Relaxed structures from a DFT study of randomly placed interstitial C atoms in Mo (Im-3m); 6.0 per 100 lattice sites

They can include metastable forms, forms that only their symmetry keeps from distorting, and reference structures, such as a clean host or a free molecule. Many lattices were held, and may come from another functional. Learned potentials proposed many of the starting structures, and made any amorphous part.

A periodic cell (12 C and 200 Mo atoms), relaxed in PBEsol with the lattice free:
212
Lattice="-3.1713 -6.2648 -12.675 3.162 -12.5297 6.3399 -14.2495 -1.5732 4.7514" pbc="T T T"
Mo -4.769 -7.746 -11.069
Mo -2.8 -9.448 -9.675
Mo -3.204 -6.165 -9.617
Mo -6.735 -9.366 -9.473
C -4.762 -9.244 -9.459
Mo -6.367 -6.198 -9.489
Mo -1.547 -10.963 -7.979
Mo -4.776 -10.869 -7.997
Mo -14.209 -7.779 -8.036
Mo -4.825 -7.802 -7.986
Mo -4.772 -4.702 -7.956
Mo -1.602 -14.072 -7.939
Mo -7.991 -11.011 -7.86
Mo -11.022 -7.852 -7.878
Mo -7.953 -7.796 -7.846
C -1.783 -7.894 -6.677
Mo -15.777 -9.339 -6.596
Mo -3.144 -15.66 -6.377
Mo -6.371 -12.49 -6.37
Mo -3.152 -12.47 -6.448
Mo -12.621 -9.353 -6.373
Mo -3.183 -9.401 -6.385
Mo -3.263 -6.295 -6.406
Mo -6.389 -15.67 -6.329
Mo -12.621 -12.437 -6.342
Mo -9.492 -9.384 -6.283
Mo -6.358 -9.384 -6.329
Mo -9.482 -6.256 -6.304
Mo -6.334 -6.264 -6.323
Mo -12.616 -6.222 -6.349
Mo -9.497 -12.521 -5.917
Mo -4.755 -14.06 -5.159
Mo -14.093 -10.965 -4.871
Mo -14.166 -7.736 -4.935
Mo -1.621 -17.18 -4.774
Mo -1.599 -14.06 -4.809
Mo -4.76 -10.949 -4.828
Mo -1.618 -10.947 -4.779
Mo -1.618 -7.863 -4.752
Mo -4.755 -7.841 -4.757
Mo -7.905 -17.179 -4.735
Mo -4.756 -17.189 -4.747
Mo -14.274 -14.051 -4.75
Mo -11.084 -14.098 -4.656
Mo -7.901 -14.093 -4.681
Mo -11.06 -10.909 -4.691
Mo -7.873 -10.937 -4.665
Mo -11.025 -7.801 -4.749
Mo -7.877 -7.833 -4.726
Mo -7.9 -4.706 -4.725
Mo -4.749 -4.72 -4.747
Mo -1.639 -4.725 -4.745
Mo -15.725 -9.295 -3.792
Mo -3.206 -12.555 -3.286
Mo -15.889 -6.223 -3.317
C -11.096 -18.786 -3.243
Mo -12.71 -15.625 -3.166
Mo -3.21 -15.609 -3.197
Mo -0.033 -15.631 -3.228
C -4.745 -14.078 -3.191
Mo -6.263 -12.566 -3.162
Mo -12.661 -12.486 -3.152
Mo -0.041 -12.509 -3.204
Mo -9.436 -9.423 -3.156
Mo -6.296 -9.42 -3.166
Mo -3.159 -9.406 -3.154
Mo -12.643 -9.318 -3.179
Mo -12.65 -6.296 -3.154
Mo -6.284 -6.292 -3.185
Mo -9.433 -6.249 -3.194
Mo -3.186 -3.184 -3.161
Mo -9.135 -18.767 -3.149
Mo -6.253 -18.745 -3.108
Mo -9.467 -15.652 -3.121
Mo -6.288 -15.615 -3.135
Mo -0.017 -9.37 -3.132
Mo -3.148 -6.31 -3.095
Mo -6.309 -3.17 -3.115
Mo -9.494 -12.538 -3.021
C -1.595 -7.868 -2.842
Mo -11.098 -17.254 -1.677
Mo -14.314 -10.922 -1.674
Mo -14.656 -7.851 -1.707
Mo -14.37 -4.789 -1.676
Mo -14.291 -17.18 -1.616
Mo -14.267 -14.053 -1.605
Mo -11.138 -14.132 -1.581
Mo -1.555 -14.14 -1.64
Mo -11.119 -10.923 -1.577
Mo -4.744 -10.938 -1.632
Mo -1.541 -10.938 -1.597
Mo -7.803 -7.887 -1.585
C -12.688 -7.824 -1.6
Mo -10.708 -7.806 -1.577
Mo -7.858 -4.757 -1.615
Mo -4.736 -4.725 -1.595
Mo -1.631 -1.585 -1.576
Mo -7.888 -17.174 -1.515
Mo -4.749 -17.233 -1.535
Mo -7.934 -14.061 -1.472
Mo -7.903 -11.023 -1.493
Mo -4.728 -7.865 -1.545
Mo -11.073 -4.675 -1.544
Mo -1.59 -4.674 -1.522
Mo -4.744 -14.215 -1.226
Mo -1.556 -7.82 -0.976
Mo -3.048 -12.511 -0.363
Mo -12.7 -18.748 -0.095
Mo -12.7 -6.349 -0.061
Mo -6.288 -6.299 -0.093
Mo 0.041 -3.098 -0.064
Mo -9.55 -15.658 0.024
Mo -0.039 -15.711 -0.031
Mo -12.715 -15.639 -0.027
Mo -0.011 -12.581 -0.032
Mo -12.796 -12.483 -0.015
Mo -3.213 -9.502 0.029
Mo -6.313 -9.425 0.02
Mo -12.707 -9.341 -0.041
Mo -9.421 -6.27 0.005
C -11.125 -3.155 -0.005
Mo -9.15 -3.147 0.02
Mo -6.247 -3.146 0.004
Mo -3.186 -3.095 -0.03
Mo -6.349 -15.701 0.1
Mo -3.124 -15.721 0.05
Mo -9.905 -12.532 0.053
C -7.932 -12.55 0.052
Mo -5.973 -12.491 0.109
Mo 0.123 -9.492 0.059
Mo -9.513 -9.433 0.053
Mo -3.17 -6.216 0.108
Mo 0.038 -6.2 0.121
Mo -11.103 -17.218 1.508
Mo -7.927 -7.906 1.545
Mo -11.093 -4.666 1.534
Mo -4.769 -4.676 1.536
Mo -7.923 -17.205 1.628
Mo 1.42 -14.161 1.572
Mo -11.167 -14.127 1.602
Mo -7.922 -14.074 1.607
Mo -1.646 -14.117 1.608
C -3.154 -12.594 1.612
Mo -1.602 -11.118 1.626
Mo -7.925 -11.03 1.618
Mo 1.544 -11.048 1.585
Mo -4.735 -7.94 1.586
Mo -11.081 -7.816 1.576
C -1.575 -6.291 1.592
Mo -14.33 -4.799 1.605
Mo -7.889 -4.729 1.565
Mo -1.622 -4.314 1.606
Mo -7.835 -1.562 1.615
Mo -4.773 -1.505 1.593
Mo -4.679 -14.116 1.73
Mo -4.662 -11.033 1.699
Mo -11.15 -10.936 1.652
Mo -1.58 -8.274 1.73
Mo -14.294 -7.874 1.688
Mo -6.302 -6.309 2.8
Mo -12.717 -15.688 3.122
Mo -12.641 -6.275 3.114
Mo -9.488 -6.269 3.124
Mo -3.138 -6.284 3.114
Mo -0.018 -6.266 3.103
Mo -12.715 -3.163 3.078
Mo -9.546 -15.723 3.156
Mo -6.318 -15.677 3.198
Mo -9.543 -12.575 3.189
Mo -0.044 -12.568 3.211
Mo -12.678 -12.547 3.158
Mo -6.343 -12.528 3.248
Mo 0.07 -9.467 3.226
Mo -12.644 -9.397 3.199
Mo -9.511 -9.393 3.184
Mo -6.367 -9.42 3.185
Mo -9.45 -3.137 3.169
Mo -6.404 -3.131 3.16
Mo -3.222 -9.461 3.289
Mo -3.172 -12.527 3.589
Mo -11.19 -14.164 4.682
Mo -11.075 -7.788 4.694
Mo -7.846 -7.781 4.723
Mo -1.614 -7.802 4.67
Mo -11.014 -4.667 4.66
Mo -7.906 -14.197 4.764
Mo -4.736 -14.112 4.818
Mo -1.567 -14.129 4.799
Mo -11.026 -10.988 4.796
Mo -7.973 -10.993 4.825
Mo 1.488 -10.977 4.765
Mo -4.844 -10.927 4.849
Mo -1.595 -10.93 4.823
Mo -4.803 -7.78 4.777
C -6.334 -6.259 4.776
Mo -7.862 -4.738 4.755
Mo -12.545 -6.254 6.242
Mo -9.929 -15.84 6.291
Mo -9.559 -12.96 6.307
Mo 3.094 -12.53 6.316
Mo -12.636 -9.405 6.342
Mo -9.495 -9.032 6.331
Mo -6.277 -12.534 6.364
Mo -0.024 -12.512 6.369
C -9.507 -11.001 6.363
Mo -6.356 -9.368 6.398
Mo -3.158 -12.512 6.464
Mo -11.238 -14.184 7.916
Mo -7.9 -14.151 7.927
Mo -7.986 -11.027 7.901
Mo -11.08 -10.946 7.854
Mo -9.888 -12.572 9.458

A periodic cell (12 C and 200 Mo atoms), relaxed in PBEsol with the lattice free:
212
Lattice="-0.0175 -6.2886 -12.5486 -12.7395 -6.2941 3.1223 -6.3686 12.5688 -6.279" pbc="T T T"
Mo -8.025 4.65 -17.213
Mo -15.582 -0.002 -15.699
Mo -12.784 0.046 -15.658
Mo -5.964 0.04 -15.681
Mo -9.595 3.117 -15.675
Mo -6.361 3.136 -15.679
Mo -12.747 3.172 -15.674
Mo -6.413 6.228 -15.679
C -7.949 0.068 -15.65
Mo -17.541 -1.557 -14.171
Mo -8.005 -1.513 -14.173
Mo -17.529 1.501 -14.173
Mo -14.34 -1.604 -14.088
Mo -11.222 -1.612 -14.093
Mo -4.7 -1.579 -14.145
Mo -7.986 1.542 -14.146
Mo -14.31 1.611 -14.096
Mo -11.175 1.589 -14.114
Mo -4.748 1.589 -14.076
Mo -11.152 4.707 -14.083
Mo -7.979 4.663 -14.105
Mo -4.814 4.694 -14.146
Mo -6.386 -3.132 -12.939
Mo -15.947 -3.153 -12.554
Mo -9.559 -3.159 -12.593
Mo -3.209 -3.166 -12.562
Mo -15.937 -0.025 -12.561
Mo -12.76 -0.029 -12.562
Mo -9.584 -0.026 -12.595
Mo -6.351 -0.005 -12.56
Mo -15.93 3.105 -12.584
Mo -12.743 3.137 -12.566
Mo -9.562 3.131 -12.554
Mo -6.369 6.247 -12.56
Mo -15.841 -6.28 -12.522
Mo -9.558 -6.299 -12.533
Mo -3.28 -6.289 -12.527
Mo -0.398 -6.305 -12.517
Mo -6.33 -6.215 -12.519
Mo -12.749 -3.173 -12.515
Mo -3.178 -0.038 -12.531
Mo -6.391 3.121 -12.543
Mo -9.534 6.255 -12.542
Mo -12.736 -6.292 -12.408
Mo -11.107 1.511 -11.051
Mo -11.16 -7.903 -10.98
Mo -7.934 -4.659 -10.957
C -6.395 -3.146 -10.968
Mo -1.66 -1.672 -10.987
Mo -14.362 -1.643 -11.018
Mo -11.125 -1.617 -11.011
Mo -7.938 -1.623 -11.013
Mo -4.849 -1.628 -10.969
Mo -17.543 1.527 -11.031
Mo -14.39 1.538 -11.049
Mo -7.961 1.527 -11.029
Mo -4.801 1.504 -10.956
Mo -4.839 4.65 -10.986
Mo -14.288 4.743 -10.97
Mo -11.181 4.728 -10.966
Mo -7.998 4.687 -10.985
Mo -7.92 7.821 -10.976
Mo -14.331 -7.893 -10.947
Mo -7.929 -7.811 -10.942
Mo -4.779 -7.825 -10.947
Mo -14.314 -4.753 -10.938
Mo -11.119 -4.745 -10.944
Mo -4.842 -4.668 -10.943
Mo -1.691 -4.73 -10.93
Mo -15.998 -3.235 -9.456
Mo -12.704 -3.222 -9.451
Mo -12.824 -0.113 -9.525
Mo -15.963 -0.043 -9.46
Mo -9.571 -0.023 -9.484
Mo -12.709 2.792 -9.514
Mo -15.989 3.172 -9.485
Mo -12.714 6.726 -9.453
Mo -12.771 -9.482 -9.404
Mo -9.525 -9.433 -9.434
Mo -12.722 -6.368 -9.378
Mo -9.551 -6.319 -9.423
Mo -6.38 -6.28 -9.36
Mo -3.208 -6.323 -9.386
Mo -9.552 -3.175 -9.409
Mo -3.204 -3.185 -9.371
Mo -3.208 -0.073 -9.428
Mo -6.392 -0.027 -9.388
Mo -19.088 3.088 -9.434
Mo -9.57 3.131 -9.44
Mo -6.43 3.111 -9.441
Mo -3.247 3.087 -9.399
C -12.756 4.759 -9.449
Mo -9.534 6.297 -9.408
Mo -6.361 6.269 -9.441
Mo -6.344 9.404 -9.414
Mo -6.385 -3.134 -8.995
C -14.436 -0.021 -8.024
Mo -11.104 -7.958 -7.883
Mo -14.442 -1.989 -7.939
Mo -11.119 -1.592 -7.923
Mo -8.025 1.539 -7.93
Mo -17.549 1.573 -7.879
Mo -11.117 1.581 -7.909
Mo -14.468 1.947 -7.891
Mo -17.475 4.746 -7.852
Mo -8.017 4.742 -7.893
Mo -14.3 4.834 -7.935
Mo -11.229 4.751 -7.923
Mo -7.952 -7.853 -7.816
Mo -14.29 -4.866 -7.823
Mo -11.189 -4.771 -7.803
Mo -8.02 -4.753 -7.805
Mo -4.75 -4.756 -7.793
Mo -1.589 -4.778 -7.825
Mo -1.586 -1.67 -7.816
Mo -8.035 -1.549 -7.839
Mo -4.725 -1.538 -7.805
Mo -4.805 1.586 -7.835
Mo -4.803 4.686 -7.842
Mo -7.93 7.844 -7.824
Mo -11.077 7.917 -7.823
Mo -12.804 0.062 -6.726
Mo -15.956 0.004 -6.402
Mo -12.82 3.14 -6.354
Mo -12.753 -9.582 -6.286
Mo -12.713 -6.735 -6.298
Mo -9.546 -6.342 -6.292
Mo -6.362 -6.239 -6.258
C -12.717 -4.768 -6.302
Mo -9.583 -3.151 -6.301
Mo -3.106 -3.188 -6.284
Mo -12.74 -2.813 -6.274
Mo -6.401 -0.02 -6.261
Mo -3.099 0.011 -6.315
Mo -9.651 0.069 -6.346
Mo -6.787 3.09 -6.335
C -4.83 3.14 -6.323
Mo -2.884 3.123 -6.314
Mo -16.008 3.184 -6.28
Mo -9.672 3.206 -6.262
Mo -9.586 6.241 -6.261
Mo -15.919 6.326 -6.29
Mo -6.34 6.323 -6.336
Mo -12.771 6.365 -6.312
Mo -9.522 9.403 -6.255
Mo -6.378 9.423 -6.278
Mo -6.351 -3.074 -6.16
Mo -14.308 -4.854 -4.852
Mo -8.34 -1.473 -4.795
Mo -14.383 -1.432 -4.788
C -12.786 0.031 -4.754
Mo -4.749 1.62 -4.779
Mo -14.425 4.687 -4.784
Mo -11.601 4.675 -4.755
C -9.62 4.684 -4.756
Mo -4.698 4.665 -4.794
Mo -11.089 -7.898 -4.694
Mo -11.192 -4.677 -4.726
Mo -8.016 -4.652 -4.748
Mo -4.67 -4.669 -4.731
Mo -1.451 -1.612 -4.695
C -6.349 -1.505 -4.725
Mo -4.358 -1.529 -4.728
Mo -11.254 1.524 -4.698
Mo -17.513 1.563 -4.736
Mo -14.343 1.575 -4.745
Mo -8.082 1.565 -4.703
Mo -17.529 4.751 -4.683
Mo -7.926 7.842 -4.668
Mo -14.3 7.918 -4.728
Mo -11.174 7.905 -4.725
Mo -4.727 7.901 -4.743
Mo -11.284 -1.494 -4.636
Mo -1.577 1.476 -4.645
Mo -7.653 4.854 -4.608
Mo -13.117 -3.2 -3.173
C -11.169 -3.177 -3.207
Mo -6.246 -2.999 -3.208
Mo -15.933 0.015 -3.171
Mo -6.305 0.018 -3.228
Mo -15.922 3.141 -3.16
Mo -6.33 3.098 -3.24
Mo -9.619 3.172 -3.207
Mo -9.899 6.199 -3.245
C -17.525 6.273 -3.162
Mo -12.719 -6.353 -3.143
Mo -9.541 -6.227 -3.149
Mo -3.087 -3.171 -3.115
Mo -3.119 0.013 -3.108
Mo -12.807 3.139 -3.081
Mo -3.158 3.138 -3.149
Mo -9.231 -3.021 -2.991
Mo -9.581 0.034 -3.032
Mo -12.826 0.081 -2.773
Mo -11.152 -4.713 -1.608
Mo -11.474 -1.719 -1.61
Mo -4.62 -1.551 -1.565
Mo -1.576 -1.618 -1.578
Mo -7.971 1.587 -1.605
Mo -4.724 1.556 -1.622
Mo -1.62 1.579 -1.551
Mo -7.916 -4.65 -1.514
Mo -14.41 -1.524 -1.464
C -9.512 -1.501 -1.493
Mo -7.525 -1.477 -1.489
Mo -14.392 1.61 -1.499
Mo -11.163 1.595 -1.502
Mo -12.735 -6.317 0.005
Mo -12.774 -3.201 0.048
Mo -9.512 -3.07 0.004
Mo -6.282 -3.097 0.032
Mo -11.137 -4.756 1.584

A periodic cell (12 C and 200 Mo atoms), relaxed in PBEsol with the lattice free:
212
Lattice="0.0033 12.6249 6.3105 0.0093 6.3037 -12.6034 -15.792 -0.008 0.0077" pbc="T T T"
Mo -4.7 7.834 -11.1
Mo -14.211 7.934 -11.006
Mo -1.518 7.916 -11.001
Mo -11.106 7.99 -10.979
Mo -7.915 7.994 -10.973
Mo -6.329 6.319 -9.599
Mo -9.515 6.327 -9.48
Mo -3.101 6.259 -9.488
Mo -6.288 9.435 -9.542
Mo -3.116 9.442 -9.465
Mo -9.511 9.523 -9.462
Mo -15.759 6.346 -9.433
Mo -12.636 6.426 -9.438
Mo -15.779 9.472 -9.435
Mo -12.65 9.506 -9.436
Mo -9.491 12.632 -9.423
Mo -3.092 12.589 -9.357
Mo -6.263 12.608 -9.037
Mo -7.931 4.643 -7.978
Mo -4.701 4.689 -7.982
Mo -4.65 7.864 -7.998
Mo -11.065 4.713 -7.89
Mo -1.532 4.749 -7.88
Mo -14.198 7.894 -7.86
Mo -8.003 7.872 -7.918
Mo -1.549 7.881 -7.869
Mo -14.219 11.023 -7.896
Mo -4.618 11.021 -7.852
Mo -1.54 11.02 -7.858
Mo -11.114 11.075 -7.942
Mo -7.925 11.056 -7.912
Mo -14.209 14.171 -7.855
Mo -11.103 14.181 -7.884
Mo -1.525 14.178 -7.852
Mo -14.208 4.783 -7.822
Mo -11.036 7.886 -7.833
Mo -7.888 14.177 -7.836
Mo -4.678 14.22 -7.795
Mo -6.288 6.27 -6.78
Mo -6.286 9.451 -6.701
Mo -3.134 6.294 -6.361
Mo -15.745 3.194 -6.267
Mo -6.356 3.186 -6.323
Mo -9.479 5.884 -6.331
Mo -12.631 6.272 -6.289
Mo -0.002 6.323 -6.294
C -9.434 7.838 -6.304
Mo -12.64 9.434 -6.313
Mo -0.004 9.436 -6.31
Mo -3.123 9.459 -6.302
Mo -9.491 9.796 -6.342
Mo -15.738 12.566 -6.322
Mo -12.639 12.582 -6.32
Mo -9.494 12.605 -6.288
Mo -9.526 15.427 -6.281
Mo -15.717 15.791 -6.315
Mo -12.628 15.784 -6.295
Mo -6.353 15.754 -6.314
C -9.477 17.402 -6.305
Mo -2.75 18.914 -6.292
Mo -6.359 12.569 -6.212
Mo -3.126 12.641 -6.184
Mo -3.099 15.714 -6.225
Mo -4.741 4.827 -4.771
C -6.314 6.328 -4.805
Mo -10.975 7.831 -4.777
Mo -7.847 7.868 -4.826
Mo -14.244 10.935 -4.779
Mo -11.066 10.993 -4.809
Mo -11.018 17.429 -4.775
Mo -4.755 17.385 -4.793
Mo -14.222 4.728 -4.7
Mo -11.077 4.652 -4.688
Mo -7.819 4.762 -4.717
Mo -1.595 4.758 -4.743
Mo -14.213 7.837 -4.726
Mo -4.804 7.89 -4.745
Mo -1.61 7.884 -4.722
C -6.322 9.411 -4.711
Mo -7.833 10.947 -4.688
Mo -4.775 10.943 -4.685
Mo -1.579 11 -4.714
Mo -7.991 14.11 -4.661
Mo -14.075 14.189 -4.68
Mo -11.122 14.152 -4.658
Mo -5.1 14.176 -4.701
C -3.111 14.198 -4.703
Mo -1.124 14.18 -4.701
Mo -7.998 17.31 -4.748
Mo -1.488 17.338 -4.699
Mo -14.184 17.429 -4.736
Mo -9.471 3.163 -3.158
Mo -6.27 3.191 -3.158
Mo -3.131 3.17 -3.201
Mo -0.018 3.18 -3.153
Mo -12.639 6.257 -3.154
Mo -3.136 6.316 -3.161
Mo -0.004 6.301 -3.158
Mo -12.657 9.289 -3.182
Mo -9.456 9.392 -3.152
Mo -0.014 9.405 -3.15
Mo -12.702 12.208 -3.199
Mo -9.485 12.565 -3.165
Mo -3.104 15.693 -3.162
Mo -6.395 15.806 -3.183
Mo -12.62 16.151 -3.154
Mo -12.691 3.168 -3.141
Mo -9.492 6.253 -3.147
Mo -3.135 9.5 -3.092
Mo -15.713 12.492 -3.138
Mo -6.384 12.543 -3.079
Mo -3.134 12.697 -3.14
C -12.602 14.178 -3.111
Mo -9.512 15.738 -3.139
Mo -15.679 15.868 -3.123
Mo -6.302 6.325 -2.851
Mo -6.287 9.434 -2.717
Mo -11.012 10.914 -1.893
Mo -11.116 1.644 -1.6
Mo -1.535 1.625 -1.606
Mo -7.861 1.711 -1.601
Mo -4.631 4.647 -1.591
Mo -14.223 4.748 -1.566
Mo -11.094 4.738 -1.573
Mo -7.99 4.71 -1.58
Mo -1.543 4.747 -1.587
Mo -11.081 7.845 -1.601
Mo -14.225 7.85 -1.565
Mo -1.549 7.892 -1.561
Mo -1.547 11.029 -1.556
Mo -14.064 14.171 -1.59
Mo -11.102 14.155 -1.582
Mo -8.032 14.162 -1.561
Mo -5.119 14.216 -1.578
C -3.123 14.223 -1.605
Mo -1.129 14.207 -1.595
Mo -4.699 1.544 -1.547
Mo -14.263 1.635 -1.548
Mo -8.005 7.914 -1.533
Mo -4.597 7.909 -1.523
Mo -14.237 10.938 -1.55
Mo -7.929 11.038 -1.51
Mo -4.72 11.102 -1.51
Mo -6.316 6.267 -0.325
Mo -3.087 12.714 -0.076
Mo -3.134 15.761 -0.087
Mo -15.702 0.036 0.012
Mo -6.698 0.029 -0.007
Mo -12.67 0.076 0.032
Mo -9.536 0.451 0.033
Mo -3.105 3.146 -0.007
Mo -15.787 3.182 0.014
Mo -12.659 3.22 0.021
Mo -6.323 3.173 -0.038
Mo -9.514 3.294 0.008
Mo -12.638 6.344 0.006
Mo -3.096 6.265 -0.014
Mo 0.005 6.31 -0.001
Mo -9.504 6.362 0
Mo -0.013 9.435 0.014
Mo -12.587 9.465 0.023
Mo -12.616 12.508 0.05
Mo -9.547 12.535 0.046
Mo -15.734 12.57 0.044
Mo -6.396 12.638 0.045
Mo -9.51 15.637 0.018
Mo -12.623 15.751 0.035
Mo -9.505 9.491 0.083
Mo -3.165 9.489 0.09
C -11.07 10.998 0.077
Mo -6.27 9.457 0.171
Mo -14.237 14.223 1.544
Mo -4.75 4.648 1.569
Mo -1.579 4.729 1.58
Mo -14.227 4.761 1.581
Mo -11.072 4.791 1.566
Mo -7.89 4.769 1.582
C -6.355 6.185 1.616
Mo -4.725 7.5 1.606
Mo -7.848 7.812 1.598
Mo -14.232 7.877 1.594
Mo -11.048 7.893 1.616
Mo -1.576 7.856 1.594
C -4.696 9.474 1.642
Mo -14.268 10.985 1.594
Mo -7.851 11.014 1.629
Mo -1.577 11.06 1.58
Mo -4.692 11.452 1.607
Mo -11.071 14.149 1.644
Mo -1.548 14.235 1.562
Mo -7.862 14.264 1.552
Mo -4.73 14.348 1.575
Mo -11.053 11.058 2.039
Mo -12.66 6.327 3.14
Mo -0.035 9.45 3.149
Mo 0 6.312 3.154
Mo -12.698 9.436 3.193
Mo -9.421 9.413 3.197
Mo -6.23 9.463 3.176
Mo -3.181 9.464 3.163
Mo -13.028 12.632 3.184
Mo -0.077 12.635 3.156
Mo -9.095 12.682 3.18
Mo -6.248 12.684 3.198
Mo -3.092 12.683 3.17
C -11.061 12.708 3.325
Mo -1.535 11.016 4.713
Mo -14.236 11.02 4.769
Mo -7.933 10.995 4.781
Mo -11.018 11.125 4.844
Mo -4.714 11.106 4.788
C -4.733 12.622 6.3
